Relaxed structures from a DFT study of these cases:
- an O vacancy with added N near the interface of amorphous SiO2 on amorphous InGaZnO4 (model 2)
- an O vacancy near the interface of amorphous SiO2 on amorphous InGaZnO4 (model 2)

They can include metastable forms and reference structures, such as a clean host or a free molecule. Learned potentials proposed many of the starting structures, and made any amorphous part.

A periodic cell (Ga20In20NO149Si35Zn20, charge +3, net moment 2 μB), relaxed in r2SCAN:
245
Lattice="11 0 0 0 11 0 0 0 26.7144" pbc="T T T"
In 10.991 8.974 0.007
In 8.411 5.778 0.102
O 3.52 9.042 0.109
Zn 9.017 1.096 0.193
O 6.994 1.437 0.17
Zn 10.723 3.466 0.578
O 7.239 3.942 0.579
O 6.723 6.91 0.75
Zn 5.854 0.158 0.935
O 6.74 9.459 0.938
O 9.726 10.474 0.974
Ga 2.532 10.469 1.055
Zn 2.688 7.542 1.193
O 9.735 7.721 1.242
Zn 2.361 2.511 1.652
O 3.93 6.229 1.74
O 4.199 0.009 1.805
O 1.48 9.106 1.82
O 9.572 2.373 1.857
O 1.014 4.036 2.002
O 1.573 0.809 2.107
O 9.072 5.282 2.126
In 8.48 9.13 2.205
Zn 10.714 6.461 2.287
Zn 10.529 0.637 2.395
In 7.861 3.386 2.579
In 5.714 6.635 2.578
O 3.494 3.263 2.962
O 1.426 6.745 3.028
In 2.797 5.175 3.185
O 6.551 1.94 3.353
O 7.436 7.608 3.471
Ga 4.489 10.222 3.466
O 8.886 10.723 3.511
O 6.717 5.03 3.644
Ga 1.617 8.5 3.632
In 10.986 3.454 3.693
Ga 8.466 5.947 3.828
O 3.501 8.711 3.846
O 6.253 10.11 3.895
Zn 4.756 2.319 4.004
Zn 1.843 0.65 4.098
Ga 7.337 0.576 4.333
O 0.168 1.537 4.341
O 9.128 3.987 4.417
O 3.731 0.577 4.501
O 4.36 6.193 4.485
O 9.985 6.726 4.489
O 0.841 9.88 4.609
Zn 10.015 0.024 5.127
O 1.488 4.489 5.115
Zn 6.803 8.605 5.161
Ga 5.685 5.087 5.298
O 8.511 1.242 5.63
O 4.534 3.566 5.632
Ga 3.67 7.623 5.562
O 1.744 7.677 5.659
In 0.226 6.144 6.025
O 6.579 6.693 6.131
Ga 2.738 3.559 6.201
O 4.942 8.916 6.21
O 8.192 9.531 6.179
O 6.014 0.901 6.294
In 8.986 3.12 6.389
O 7.007 4.176 6.378
In 4.165 0.025 6.52
Ga 0.981 9.35 6.452
O 2.496 1.734 6.639
O 10.887 10.864 6.901
Zn 6.024 2.66 7.101
O 9.495 5.156 7.128
Ga 7.717 5.732 7.242
O 3.928 6.533 7.189
Zn 7.68 0.291 7.251
O 2.54 9.868 7.298
Ga 0.827 1.316 7.436
O 10.8 2.833 7.504
Zn 5.535 7.597 7.613
O 10.768 8.326 7.586
Ga 8.948 8.797 7.634
O 2.734 4.038 7.99
O 7.915 2.165 8.124
O 0.913 6.005 8.108
O 8.156 7.294 8.335
Ga 2.762 5.873 8.411
Zn 10.868 4.42 8.622
O 4.402 0.38 8.755
Zn 3.188 2.225 8.751
O 5.253 2.999 8.865
O 8.134 10.015 8.876
O 6.923 5.315 9.01
In 3.453 9.544 9.099
O 1.537 1.109 9.173
Ga 0.484 7.649 9.223
O 5.128 8.22 9.41
O 2.391 7.583 9.541
Ga 5.399 4.626 9.632
Ga 8.524 2.616 9.763
Ga 8.53 6.098 9.805
O 9.276 4.319 10.124
Zn 9.582 10.562 10.082
O 9.874 1.452 10.235
O 3.764 5.424 10.169
O 10.257 6.755 10.244
In 5.359 1.444 10.345
Ga 0.6 2.011 10.441
In 6.825 8.941 10.427
O 0.077 9.284 10.432
O 0.961 3.858 10.573
O 3.556 2.446 10.783
O 7.292 2.163 11.115
Ga 3.721 7.417 11.077
Ga 2.766 4.019 11.227
O 7.803 7.111 11.185
O 3.24 9.423 11.216
O 5.835 10.694 11.406
O 8.489 9.751 11.603
N 5.867 4.707 11.729
Zn 10.591 4.878 11.695
In 1.407 10.229 11.723
O 1.021 1.228 12.058
O 5.355 7.983 12.106
In 9.704 8.04 12.071
O 4.954 4.333 12.484
In 7.472 0.333 12.625
O 2.897 6.74 12.571
Zn 7.341 3.347 12.714
O 10.628 6.369 12.861
O 2.363 4.043 13.009
In 6.846 6.633 12.983
In 4.513 9.745 12.972
O 0.555 9.013 13.354
O 6.311 2.002 13.549
O 10.319 3.655 13.493
O 8.104 4.92 13.479
Zn 1.218 7.034 13.538
O 9.108 0.816 13.696
In 1.012 2.466 13.691
O 2.635 10.451 13.689
O 8.339 7.806 13.853
In 3.487 5.373 14.157
O 5.855 10.662 14.243
Si 9.254 4.329 14.544
O 5.415 6.307 14.488
Si 1.321 9.945 14.504
O 0.337 0.199 14.829
Si 5.77 1.192 14.852
Si 9.687 0.183 15.044
O 4.271 1.667 15.225
O 8.351 3.24 15.339
O 2.169 6.615 15.265
O 1.851 2.852 15.426
Si 8.317 8.32 15.396
O 9.077 9.732 15.366
O 4.13 8.319 15.588
O 9.919 5.229 15.716
Si 5.432 7.352 15.773
O 6.726 8.286 15.784
O 1.622 9.12 15.835
O 6.766 1.341 16.115
Si 3.279 2.637 16.065
O 4.037 4.166 16.08
Si 2.637 7.902 16.165
O 9.424 1.089 16.342
Si 8.169 2.089 16.469
O 9.032 7.451 16.527
O 5.226 6.376 17.032
Si 9.494 6.017 17.101
Si 4.768 4.872 17.427
O 3.082 2.103 17.543
O 2.718 7.684 17.726
O 6.033 3.997 17.842
O 8.287 5.282 17.884
O 8.204 2.657 17.964
O 10.677 6.262 18.162
O 0.756 0.852 18.356
Si 7.515 4.005 18.523
O 3.698 4.913 18.605
Si 2.01 1.86 18.729
O 1.378 3.253 19.237
O 9.932 9.827 19.229
Si 2.682 8.002 19.322
Si 10.888 0.126 19.544
O 3.111 9.522 19.605
Si 10.935 6.622 19.743
O 2.958 1.173 19.844
O 1.212 7.604 19.824
O 7.478 3.97 20.127
Si 3.843 5.461 20.146
O 3.727 7.061 20.089
O 9.928 1.194 20.316
O 9.741 7.486 20.422
O 0.167 5.214 20.523
Si 2.619 10.755 20.542
Si 9.329 9.048 20.574
O 1.02 10.645 20.612
Si 1.275 4.03 20.657
O 5.297 5.18 20.697
O 7.732 9.091 20.914
O 2.693 4.739 21.002
Si 6.543 4.449 21.378
O 7.772 0.573 21.848
Si 9.392 0.64 21.756
O 1.004 2.904 21.787
O 9.854 10.038 21.802
O 3.229 10.776 22.008
O 5.952 3.213 22.242
O 5.645 9.903 22.247
Si 7.241 10.044 22.165
O 7.316 5.5 22.295
O 10.026 1.562 22.916
Si 4.455 10.661 23.025
Si 0.458 2.279 23.166
O 9.589 4.98 23.434
O 8.815 7.418 23.381
O 5.04 1.078 23.529
Si 8.248 5.902 23.546
Si 5.397 2.639 23.631
O 7.832 9.757 23.661
O 1.361 1.207 24.011
O 4.005 3.344 24.169
O 0.461 3.466 24.253
O 0.921 5.993 24.29
O 3.886 9.879 24.314
Si 8.85 8.704 24.361
Si 10.76 4.88 24.51
O 6.531 2.9 24.778
O 3.205 7.322 24.798
O 10.296 9.207 24.813
O 7.548 5.688 24.962
Si 3.994 8.641 25.326
Si 2.057 6.337 25.383
O 5.571 8.298 25.441
Si 1.192 1.235 25.629
Si 3.48 3.49 25.688
O 8.149 8.269 25.796
O 2.762 4.923 25.905
O 10.231 4.891 26.074
O 10.775 1.786 26.213
O 2.383 2.325 26.237
O 1.511 10.77 26.24
Si 6.382 2.909 26.387
Si 6.722 8.25 26.536
O 1.308 7.104 26.608
O 4.764 3.136 26.671

A periodic cell (Ga20In20NO149Si35Zn20, charge -1), relaxed in r2SCAN:
245
Lattice="11 0 0 0 11 0 0 0 26.7144" pbc="T T T"
In 8.364 5.776 0.111
In 10.972 9.034 0.1
O 3.491 9.088 0.132
O 6.955 1.441 0.159
Zn 8.995 1.155 0.251
O 7.214 3.946 0.539
Zn 10.686 3.516 0.644
O 6.686 6.921 0.754
O 6.782 9.495 0.932
O 9.721 10.549 1.018
Zn 5.885 0.188 1.052
Ga 2.516 10.542 1.123
Zn 2.649 7.591 1.253
O 9.703 7.816 1.327
O 3.936 6.266 1.699
O 4.199 0.051 1.82
O 9.483 2.409 1.79
Zn 2.302 2.566 1.762
O 1.42 9.187 1.821
O 0.962 4.081 2.05
O 9.025 5.33 2.118
O 1.593 0.86 2.179
In 8.461 9.239 2.305
Zn 10.662 6.553 2.393
Zn 10.524 0.745 2.474
In 7.851 3.441 2.611
In 5.696 6.665 2.615
O 3.525 3.364 2.933
O 1.455 6.847 2.94
In 2.809 5.267 3.208
O 6.553 2.004 3.373
O 7.436 7.646 3.484
Ga 4.521 10.276 3.497
O 8.884 10.846 3.558
O 6.707 5.072 3.681
Ga 1.58 8.596 3.656
O 3.483 8.774 3.72
In 0.015 3.634 3.848
O 6.324 10.209 3.781
Ga 8.446 5.978 3.88
Zn 4.769 2.424 4.036
O 0.105 1.65 4.249
Zn 1.868 0.845 4.31
O 9.085 4.071 4.432
O 4.402 6.284 4.42
O 10.038 6.72 4.44
O 3.823 0.65 4.512
Ga 7.307 0.694 4.481
O 0.864 10.026 4.62
O 1.494 4.668 5.089
Zn 6.843 8.683 5.145
Zn 10.024 0.098 5.17
Ga 5.67 5.159 5.378
Ga 3.667 7.736 5.462
O 4.486 3.678 5.579
O 1.736 7.788 5.551
O 8.596 1.374 5.685
O 4.99 9.026 5.962
Ga 2.703 3.637 6.146
O 8.288 9.562 6.094
In 0.171 6.346 6.183
O 6.597 6.732 6.17
O 6.151 0.999 6.266
O 2.273 1.828 6.253
In 4.291 0.082 6.522
In 8.977 3.286 6.469
O 6.949 4.226 6.484
Ga 1.038 9.491 6.471
O 10.933 10.981 6.931
O 3.929 6.679 7.013
O 9.456 5.335 7.143
O 2.652 9.909 7.239
Zn 7.839 0.414 7.329
Ga 0.819 1.506 7.41
Zn 6.12 2.696 7.414
O 10.851 3.066 7.443
Ga 7.635 5.786 7.422
O 10.816 8.32 7.444
Zn 5.505 7.758 7.519
Ga 8.983 8.832 7.6
O 2.77 4.112 7.911
O 8.011 2.296 8.181
O 1.036 6.094 8.202
Ga 2.947 5.957 8.362
O 8.137 7.407 8.401
O 4.376 0.684 8.572
Zn 3.297 2.484 8.849
Zn 0.053 4.472 8.804
O 8.333 10.143 8.779
O 5.392 8.847 9.012
O 1.602 1.413 9.068
O 5.374 3.103 9.143
O 7.118 5.255 9.201
Ga 0.629 7.838 9.235
In 3.486 9.768 9.161
O 2.54 7.799 9.514
O 4.183 5.837 9.76
Ga 8.556 2.735 9.871
Ga 8.689 6.191 9.858
O 0.478 9.607 10.004
Zn 9.789 10.576 10.016
O 9.909 1.514 10.196
O 9.453 4.408 10.195
Ga 5.585 4.664 10.165
O 10.311 7.089 10.25
In 6.944 8.956 10.368
In 5.204 1.369 10.49
Ga 0.656 1.972 10.52
O 3.514 2.567 10.823
O 0.949 3.819 10.77
Ga 3.666 7.139 11.08
O 3.476 10.619 11.05
O 7.332 2.207 11.163
O 7.891 7.161 11.221
O 6.08 10.685 11.353
O 8.697 9.758 11.512
Ga 2.652 3.933 11.593
In 1.55 10.116 11.725
O 5.292 7.933 11.795
Zn 10.511 4.674 11.982
O 0.907 1.108 12.101
N 5.574 4.759 12.097
O 2.82 5.735 12.07
In 9.667 7.986 12.282
O 2.69 8.287 12.285
In 7.687 0.453 12.436
Zn 6.811 3.438 12.764
In 6.729 6.418 12.792
In 4.379 9.662 12.763
O 10.767 6.324 12.882
Zn 1.527 6.91 13.181
O 0.26 9.165 13.242
O 2.647 3.476 13.376
O 6.286 1.775 13.551
O 10.398 3.406 13.627
O 8.179 4.71 13.558
O 2.452 10.51 13.793
O 9.029 0.61 13.902
In 1.073 2.108 13.884
In 3.919 5.058 13.873
O 8.158 7.654 13.865
O 5.569 10.432 14.238
O 5.439 6.404 14.488
Si 1.153 9.832 14.456
Si 9.234 4.033 14.604
Si 5.649 0.941 14.794
O 2.474 6.422 14.93
O 0.247 0.041 15.088
O 4.21 1.565 15.221
Si 9.607 10.935 15.211
Si 8.216 8.111 15.415
O 8.331 2.978 15.46
O 9.136 9.422 15.47
O 1.449 8.751 15.611
O 1.715 2.522 15.726
O 4.089 8.323 15.718
O 9.942 4.915 15.799
Si 5.387 7.36 15.805
O 6.684 8.284 15.941
Si 2.604 7.676 15.955
O 6.629 1.079 16.098
Si 3.252 2.511 16.099
O 4.019 4.039 16.068
O 9.234 0.757 16.546
Si 8.012 1.806 16.523
O 8.847 7.106 16.492
O 5.191 6.29 17.016
Si 9.463 5.761 17.095
Si 4.731 4.785 17.369
O 3.242 2.053 17.648
O 2.511 7.429 17.551
O 5.992 3.927 17.837
O 7.976 2.362 18.041
O 8.363 4.986 17.992
O 10.621 6.179 18.151
O 0.811 0.811 18.361
Si 7.441 3.791 18.543
O 3.693 4.816 18.593
Si 2.087 1.801 18.738
Si 2.605 7.897 19.095
O 9.912 9.802 19.228
O 1.437 3.185 19.267
O 3.014 9.445 19.336
Si 10.914 0.077 19.512
Si 10.907 6.557 19.703
O 1.186 7.535 19.764
O 2.961 1.067 19.898
O 3.704 7.053 19.912
Si 3.847 5.463 20.075
O 7.368 3.813 20.157
O 9.994 1.161 20.319
O 9.746 7.451 20.426
Si 2.617 10.584 20.432
O 0.167 5.16 20.51
Si 9.349 9.016 20.58
O 1.019 10.512 20.568
Si 1.311 4.01 20.65
O 5.298 5.263 20.691
O 2.708 4.771 20.984
O 7.758 9.072 20.956
Si 6.49 4.439 21.368
Si 9.451 0.618 21.756
O 1.062 2.905 21.809
O 9.884 10.009 21.809
O 7.828 0.563 21.864
O 3.263 10.433 21.881
Si 7.301 10.04 22.209
O 5.818 3.268 22.256
O 7.343 5.452 22.264
O 5.712 9.898 22.319
O 10.077 1.555 22.908
Si 4.419 10.598 22.976
Si 0.496 2.296 23.185
O 4.841 1.107 23.357
O 9.61 4.993 23.427
O 8.786 7.406 23.381
Si 8.245 5.877 23.535
Si 5.269 2.634 23.616
O 7.902 9.769 23.7
O 1.387 1.235 24.047
O 3.915 3.358 24.2
O 0.476 3.5 24.248
O 0.922 6.025 24.307
O 3.875 9.896 24.317
Si 8.872 8.667 24.398
Si 10.766 4.907 24.526
O 6.425 2.812 24.754
O 3.208 7.355 24.822
O 7.535 5.638 24.937
O 10.319 9.136 24.862
Si 2.043 6.391 25.417
Si 3.982 8.681 25.369
O 5.567 8.358 25.47
Si 1.181 1.286 25.673
Si 3.436 3.53 25.736
O 8.138 8.209 25.8
O 2.74 4.973 25.932
O 10.211 4.917 26.072
O 10.754 1.845 26.2
O 2.347 2.382 26.278
O 1.507 10.828 26.28
Si 6.343 2.902 26.378
O 1.29 7.162 26.618
Si 6.721 8.273 26.568
O 4.739 3.178 26.676

A periodic cell (Ga20In20NO149Si35Zn20, charge -1), relaxed in r2SCAN:
245
Lattice="11 0 0 0 11 0 0 0 26.7144" pbc="T T T"
In 8.403 5.802 0.107
In 10.988 9.041 0.07
O 3.513 9.054 0.149
Zn 9.024 1.163 0.244
O 6.986 1.458 0.161
O 7.242 3.967 0.545
Zn 10.718 3.522 0.636
O 6.701 6.927 0.735
O 6.806 9.508 0.905
O 9.744 10.55 1
Zn 5.918 0.206 1.058
Ga 2.54 10.522 1.112
Zn 2.653 7.564 1.246
O 9.716 7.81 1.281
O 3.953 6.242 1.677
O 4.224 0.044 1.802
O 9.521 2.409 1.783
Zn 2.349 2.548 1.752
O 1.427 9.179 1.808
O 1.011 4.061 2.034
O 9.073 5.332 2.093
O 1.62 0.848 2.156
In 8.485 9.241 2.281
Zn 10.689 6.571 2.367
Zn 10.553 0.737 2.463
In 7.886 3.44 2.602
In 5.712 6.665 2.586
O 3.567 3.346 2.93
O 1.484 6.837 2.92
In 2.832 5.246 3.191
O 6.582 1.999 3.354
O 7.463 7.649 3.441
Ga 4.554 10.261 3.477
O 8.919 10.842 3.545
O 6.737 5.076 3.633
Ga 1.61 8.588 3.64
O 3.517 8.756 3.69
O 6.36 10.206 3.743
In 0.052 3.619 3.83
Ga 8.48 5.984 3.845
Zn 4.801 2.406 4.036
O 0.151 1.638 4.24
Zn 1.904 0.823 4.279
O 9.126 4.076 4.396
O 4.425 6.271 4.399
O 10.063 6.757 4.393
O 3.85 0.632 4.487
Ga 7.337 0.692 4.468
O 0.899 10.016 4.609
O 1.543 4.649 5.062
Zn 6.882 8.699 5.104
Zn 10.051 0.104 5.162
Ga 5.705 5.159 5.328
Ga 3.702 7.728 5.444
O 1.774 7.779 5.528
O 4.524 3.669 5.598
O 8.627 1.389 5.667
O 5.011 9.033 5.938
Ga 2.735 3.626 6.146
In 0.191 6.357 6.136
O 6.64 6.769 6.076
O 8.301 9.594 6.085
O 6.169 0.987 6.211
O 2.362 1.801 6.261
O 7.005 4.247 6.389
In 4.29 0.09 6.514
In 9.032 3.298 6.46
Ga 1.064 9.474 6.459
O 10.967 10.971 6.917
O 9.494 5.354 7.02
O 3.991 6.665 6.998
O 2.672 9.879 7.242
Zn 7.86 0.438 7.319
Zn 6.142 2.715 7.267
O 10.94 3.05 7.342
Ga 7.722 5.849 7.287
Ga 0.883 1.47 7.39
O 10.828 8.331 7.428
Zn 5.577 7.764 7.461
Ga 9.008 8.863 7.588
O 2.687 4.143 7.922
O 1.071 6.149 8.123
O 8.026 2.316 8.155
Ga 2.973 6.046 8.367
O 8.178 7.425 8.37
O 4.448 0.571 8.57
Zn 0.613 4.303 8.682
O 8.33 10.151 8.782
Zn 3.315 2.54 8.931
O 1.677 1.429 9.048
O 5.313 3.084 8.961
O 7.135 5.287 8.991
O 5.393 8.709 9.037
Ga 0.604 7.791 9.225
In 3.521 9.689 9.155
O 2.537 7.737 9.54
O 4.151 5.765 9.791
Ga 8.686 6.088 9.833
Ga 8.601 2.67 9.866
Ga 5.676 4.66 9.891
O 0.446 9.54 10.035
Zn 9.784 10.561 10.043
O 9.982 1.476 10.118
O 10.293 7.005 10.233
In 6.988 8.861 10.319
In 5.299 1.288 10.387
O 9.182 4.351 10.428
Ga 0.712 2.031 10.494
O 0.903 3.851 10.561
O 3.631 2.462 10.898
O 3.448 10.549 11.029
O 7.322 2.002 11.075
O 7.829 7.048 11.19
Ga 3.67 7.057 11.155
O 6.042 10.541 11.325
O 8.694 9.672 11.523
In 1.532 10.106 11.722
N 5.658 4.563 11.8
Zn 10.619 4.68 11.813
Ga 3.798 3.955 11.897
O 5.28 7.844 11.857
O 0.927 1.124 12.064
O 2.999 5.68 12.291
In 9.604 7.884 12.259
O 2.681 8.264 12.276
In 7.577 0.31 12.47
Zn 6.934 3.339 12.622
In 4.391 9.642 12.727
In 6.606 6.288 12.755
O 10.765 6.277 12.857
Zn 1.433 7.055 13.143
O 0.307 9.062 13.312
O 6.203 1.793 13.503
O 3.005 3.383 13.496
O 8.108 4.65 13.548
O 10.459 3.474 13.593
In 1.172 2.214 13.758
O 8.09 7.52 13.834
O 2.446 10.52 13.771
O 8.938 0.674 13.865
O 5.602 10.441 14.201
In 3.421 5.191 14.367
O 5.268 6.277 14.48
Si 1.143 9.893 14.474
Si 9.258 4.054 14.552
Si 5.638 0.959 14.775
O 0.174 0.098 14.981
O 2.113 6.578 15.139
Si 9.546 10.948 15.136
O 4.196 1.495 15.297
Si 8.165 8.078 15.349
O 9.033 9.428 15.298
O 8.439 2.971 15.457
O 1.697 2.562 15.658
O 9.912 5.002 15.739
O 4.032 8.274 15.695
Si 5.317 7.287 15.77
O 1.462 9.006 15.787
O 6.621 8.199 15.863
O 6.634 1.139 16.059
Si 3.21 2.453 16.115
Si 2.512 7.836 16.097
O 3.935 4.014 16.192
O 9.19 0.69 16.526
Si 8.038 1.816 16.499
O 8.848 7.188 16.499
O 5.123 6.265 17.025
Si 9.443 5.81 17.061
Si 4.699 4.771 17.459
O 3.142 1.987 17.652
O 2.524 7.551 17.675
O 5.968 3.913 17.881
O 8.326 5.019 17.931
O 7.996 2.387 18.017
O 10.594 6.196 18.147
O 0.739 0.807 18.402
Si 7.45 3.808 18.527
O 3.668 4.83 18.679
Si 2.01 1.799 18.771
Si 2.573 7.934 19.241
O 1.385 3.208 19.26
O 9.873 9.788 19.256
O 3 9.467 19.508
Si 10.85 0.075 19.556
Si 10.855 6.561 19.711
O 1.127 7.549 19.831
O 2.89 1.109 19.95
O 3.648 7.046 20.042
O 7.386 3.859 20.142
Si 3.805 5.454 20.172
O 9.913 1.151 20.349
O 9.672 7.435 20.421
O 0.118 5.161 20.51
Si 2.557 10.645 20.537
Si 9.286 9.001 20.596
O 0.959 10.547 20.632
Si 1.251 4.004 20.663
O 5.263 5.238 20.761
O 2.65 4.744 21.043
O 7.693 9.066 20.958
Si 6.508 4.438 21.378
Si 9.39 0.601 21.792
O 0.978 2.873 21.787
O 9.818 9.989 21.83
O 7.767 0.553 21.892
O 3.192 10.558 21.991
Si 7.234 10.027 22.217
O 5.883 3.231 22.255
O 7.353 5.463 22.265
O 5.641 9.893 22.31
O 10.034 1.526 22.944
Si 4.402 10.629 23.034
Si 0.46 2.271 23.188
O 4.904 1.106 23.435
O 9.629 5 23.41
O 8.809 7.416 23.363
Si 8.267 5.886 23.529
Si 5.326 2.643 23.634
O 7.839 9.744 23.703
O 1.379 1.221 24.031
O 3.966 3.379 24.188
O 0.476 3.488 24.233
O 0.948 6.012 24.283
Si 8.867 8.678 24.381
O 3.871 9.91 24.366
Si 10.783 4.903 24.512
O 6.481 2.851 24.763
O 3.227 7.35 24.809
O 10.307 9.18 24.836
O 7.567 5.649 24.934
Si 2.06 6.383 25.4
Si 3.997 8.668 25.381
O 5.583 8.353 25.453
Si 1.208 1.276 25.662
Si 3.468 3.529 25.722
O 8.155 8.204 25.785
O 2.755 4.965 25.917
O 10.237 4.917 26.058
O 10.789 1.843 26.199
O 2.386 2.368 26.247
O 1.536 10.815 26.263
Si 6.377 2.922 26.387
O 1.3 7.161 26.592
Si 6.738 8.278 26.552
O 4.768 3.184 26.669

A periodic cell (Ga20In20NO149Si35Zn20, net moment 1 μB), relaxed in r2SCAN:
245
Lattice="11 0 0 0 11 0 0 0 26.7144" pbc="T T T"
In 8.379 5.742 0.098
O 3.505 9.043 0.134
In 10.967 9.002 0.075
Zn 8.996 1.12 0.227
O 6.958 1.413 0.159
O 7.226 3.913 0.546
Zn 10.695 3.475 0.62
O 6.707 6.887 0.747
O 6.775 9.454 0.915
Zn 5.869 0.137 0.995
O 9.712 10.513 1.005
Ga 2.521 10.493 1.09
Zn 2.652 7.548 1.237
O 9.712 7.78 1.314
Zn 2.317 2.539 1.696
O 3.95 6.232 1.693
O 4.193 0.03 1.804
O 9.511 2.365 1.795
O 1.421 9.152 1.814
O 0.984 4.055 2.015
O 1.581 0.83 2.131
O 9.054 5.293 2.106
Zn 10.69 6.507 2.345
In 8.462 9.202 2.283
Zn 10.523 0.704 2.45
In 7.876 3.402 2.601
In 5.716 6.64 2.594
O 3.498 3.304 2.941
O 1.467 6.803 2.934
In 2.833 5.229 3.192
O 6.577 1.976 3.387
O 7.452 7.611 3.486
Ga 4.531 10.238 3.471
Ga 1.575 8.553 3.642
O 8.918 10.79 3.566
O 6.739 5.045 3.655
O 3.478 8.748 3.722
O 6.335 10.153 3.731
In 0.065 3.601 3.815
Ga 8.479 5.948 3.853
Zn 4.778 2.381 3.993
Zn 1.894 0.751 4.164
O 0.195 1.632 4.289
Ga 7.33 0.625 4.446
O 9.141 4.029 4.414
O 4.422 6.255 4.416
O 10.055 6.692 4.439
O 3.801 0.611 4.494
O 0.863 9.989 4.612
O 1.537 4.629 5.09
Zn 6.843 8.649 5.129
Zn 10.087 0.108 5.159
Ga 5.72 5.143 5.337
Ga 3.67 7.707 5.451
O 1.73 7.76 5.545
O 4.553 3.648 5.562
O 8.616 1.322 5.663
O 5 8.989 5.95
O 8.258 9.495 6.145
O 6.173 0.841 6.175
Ga 2.772 3.668 6.165
In 0.186 6.325 6.165
O 6.601 6.676 6.208
In 9.056 3.224 6.433
O 7.042 4.187 6.395
In 4.262 0.021 6.503
O 2.481 1.839 6.49
Ga 1.033 9.457 6.47
O 10.988 10.987 6.941
O 3.912 6.695 7.026
Zn 6.185 2.579 7.064
O 9.492 5.275 7.172
Zn 7.888 0.331 7.304
O 2.642 9.847 7.259
O 10.91 3.021 7.442
Ga 7.651 5.691 7.43
Ga 0.898 1.478 7.454
Zn 5.513 7.739 7.519
O 10.792 8.306 7.457
Ga 8.949 8.731 7.633
O 2.804 4.187 7.928
O 8.048 2.236 8.126
O 1.007 6.114 8.211
Ga 2.917 6.024 8.386
O 8.094 7.293 8.443
O 4.369 0.543 8.568
Zn 3.319 2.407 8.637
O 5.303 2.911 8.692
Zn 10.997 4.501 8.724
O 8.339 10.066 8.807
O 5.371 8.767 9.058
O 1.647 1.478 9.165
O 7.077 5.067 9.225
In 3.471 9.709 9.194
Ga 0.595 7.834 9.257
O 2.53 7.749 9.535
Ga 5.368 4.419 9.717
Ga 8.511 2.763 9.812
O 4.24 5.856 9.764
Ga 8.645 6.143 9.922
O 0.514 9.624 10.009
Zn 9.796 10.554 10.02
O 9.482 4.403 10.174
O 9.846 1.519 10.256
O 10.249 7.129 10.267
In 5.204 1.324 10.382
In 6.942 8.924 10.392
Ga 0.584 2.029 10.546
O 4.134 3.193 10.785
O 1.026 3.84 10.795
O 3.499 10.746 11.048
O 7.218 2.3 11.079
Ga 3.711 7.159 11.109
O 7.846 7.104 11.281
O 6.112 10.696 11.321
O 8.701 9.742 11.53
Ga 2.715 4.014 11.62
In 1.557 10.183 11.742
O 5.313 7.974 11.82
Zn 10.582 4.719 11.972
O 0.946 1.172 12.107
O 2.87 5.807 12.119
O 2.724 8.375 12.226
In 9.648 7.988 12.329
In 7.707 0.493 12.382
N 5.463 4.779 12.7
Zn 6.785 3.422 12.763
In 4.386 9.727 12.766
O 10.809 6.364 12.877
In 6.668 6.533 12.922
Zn 1.544 7.045 13.185
O 0.308 9.154 13.281
O 2.593 3.507 13.361
O 6.304 1.733 13.514
O 8.14 4.782 13.466
O 10.355 3.486 13.617
O 9.082 0.718 13.808
O 2.476 10.534 13.795
In 1.017 2.186 13.904
O 8.146 7.724 13.94
In 3.807 5.137 14.086
O 5.537 10.442 14.283
Si 1.173 9.892 14.484
Si 9.171 4.129 14.563
O 5.348 6.651 14.57
Si 5.653 0.965 14.798
O 0.257 0.138 15.025
O 2.437 6.586 14.978
Si 9.613 0.06 15.15
O 4.239 1.658 15.215
O 8.229 3.084 15.388
O 9.091 9.575 15.444
Si 8.215 8.232 15.483
O 1.716 2.581 15.731
O 1.444 8.894 15.713
O 9.848 5.019 15.762
Si 5.369 7.501 15.941
O 4.064 8.459 15.946
O 6.651 1.117 16.084
Si 3.246 2.542 16.123
O 3.963 4.109 16.121
Si 2.576 7.796 16.068
O 6.706 8.376 16.078
O 9.278 0.931 16.46
Si 8.004 1.914 16.483
O 8.948 7.273 16.537
Si 9.434 5.853 17.095
O 5.176 6.351 17.087
Si 4.698 4.848 17.426
O 2.421 7.435 17.631
O 3.23 2.042 17.652
O 5.947 3.952 17.848
O 8.262 5.12 17.938
O 8 2.479 17.993
O 10.607 6.145 18.172
O 0.796 0.804 18.377
Si 7.415 3.88 18.521
O 3.657 4.847 18.64
Si 2.074 1.797 18.75
Si 2.548 7.897 19.178
O 9.915 9.784 19.23
O 1.426 3.186 19.265
O 2.961 9.444 19.397
Si 10.892 0.078 19.53
Si 10.865 6.531 19.731
O 1.135 7.517 19.846
O 2.953 1.071 19.911
O 3.66 7.059 19.984
O 7.366 3.881 20.134
Si 3.804 5.468 20.135
O 9.939 1.147 20.317
O 9.684 7.425 20.416
O 0.118 5.128 20.529
Si 2.586 10.605 20.476
Si 9.317 8.999 20.57
O 0.988 10.558 20.617
Si 1.276 3.991 20.66
O 5.255 5.253 20.743
O 7.724 9.065 20.933
O 2.66 4.762 21.023
Si 6.484 4.446 21.373
Si 9.414 0.596 21.759
O 1.029 2.863 21.796
O 9.845 9.986 21.806
O 7.791 0.544 21.876
O 3.23 10.464 21.925
O 5.859 3.237 22.249
Si 7.268 10.015 22.199
O 7.33 5.46 22.27
O 5.679 9.868 22.308
O 10.052 1.52 22.916
Si 4.414 10.588 22.992
Si 0.476 2.256 23.175
O 4.872 1.085 23.383
O 9.599 4.955 23.423
O 8.814 7.381 23.38
Si 8.248 5.861 23.532
Si 5.299 2.616 23.61
O 7.868 9.728 23.689
O 1.38 1.198 24.029
O 3.94 3.343 24.185
O 0.472 3.461 24.241
O 0.917 5.99 24.296
O 3.885 9.881 24.339
Si 8.87 8.653 24.381
Si 10.763 4.869 24.513
O 6.448 2.804 24.756
O 3.198 7.329 24.811
O 10.31 9.148 24.847
O 7.537 5.625 24.936
Si 2.038 6.356 25.403
Si 3.986 8.644 25.361
O 5.567 8.3 25.458
Si 1.185 1.245 25.652
Si 3.448 3.503 25.714
O 8.149 8.187 25.791
O 2.741 4.94 25.921
O 10.217 4.88 26.064
O 10.763 1.802 26.197
O 2.359 2.345 26.256
O 1.513 10.786 26.258
Si 6.35 2.878 26.377
Si 6.728 8.232 26.547
O 1.287 7.126 26.611
O 4.744 3.152 26.671
